Relaxed crystal structures

KMgAlF6 (Imma), relaxed in PBE:
{"group": "Imma", "cell": {"a": 7.163, "b": 7.102, "c": 10.088}, "sites": [["K", "4e", 0, 0.25, 0.6085], ["Al", "4a", 0, 0, 0], ["Mg", "4c", 0.25, 0.25, 0.25], ["F", "4e", 0, 0.25, 0.9489], ["F", "4e", 0, 0.25, 0.3334], ["F", "16j", 0.1804, 0.043, 0.122]]}

K2LiAlF6 (R-3m), relaxed in PBE:
{"group": "R-3m", "cell": {"a": 5.715, "c": 28.026}, "sites": [["K", "6c", 0, 0, 0.128], ["K", "6c", 0, 0, 0.2803], ["Li", "6c", 0, 0, 0.4026], ["Al", "3a", 0, 0, 0], ["Al", "3b", 0, 0, 0.5], ["F", "18h", 0.1479, 0.8521, 0.4609], ["F", "18h", 0.1803, 0.8197, 0.629]]}

KLiAlF5 (C2/c), relaxed in PBE:
{"group": "C2/c", "cell": {"a": 7, "b": 9.347, "c": 7.285, "beta": 114.92}, "sites": [["K", "4e", 0, 0.1668, 0.25], ["Li", "4e", 0, 0.1932, 0.75], ["Al", "4b", 0.5, 0, 0.5], ["F", "4e", 0.5, 0.0479, 0.75], ["F", "8f", 0.2273, 0.062, 0.9044], ["F", "8f", 0.4154, 0.1812, 0.4094]]}

KLiAlF5 (Cmcm), relaxed in PBE:
{"group": "Cmcm", "cell": {"a": 3.89, "b": 12.373, "c": 7.949}, "sites": [["K", "4b", 0, 0.5, 0], ["Al", "4c", 0, 0.1602, 0.25], ["Li", "4c", 0, 0.8432, 0.25], ["F", "4c", 0, 0.0093, 0.25], ["F", "4c", 0, 0.3067, 0.25], ["F", "4c", 0, 0.6633, 0.25], ["F", "8f", 0, 0.1511, 0.0263]]}

KLi2AlF6 (C2/m), relaxed in PBE:
{"group": "C2/m", "cell": {"a": 5.062, "b": 8.847, "c": 6.375, "beta": 101.41}, "sites": [["K", "2d", 0, 0.5, 0.5], ["Al", "2a", 0, 0, 0], ["Li", "4g", 0, 0.3301, 0], ["F", "4i", 0.7377, 0, 0.1618], ["F", "8j", 0.1932, 0.1493, 0.1616]]}

KBeAlF6 (F-43m), relaxed in PBE:
{"group": "F-43m", "cell": {"a": 7.376}, "sites": [["K", "4c", 0.25, 0.25, 0.25], ["Be", "4b", 0.5, 0.5, 0.5], ["Al", "4a", 0, 0, 0], ["F", "24f", 0.2518, 0, 0]]}
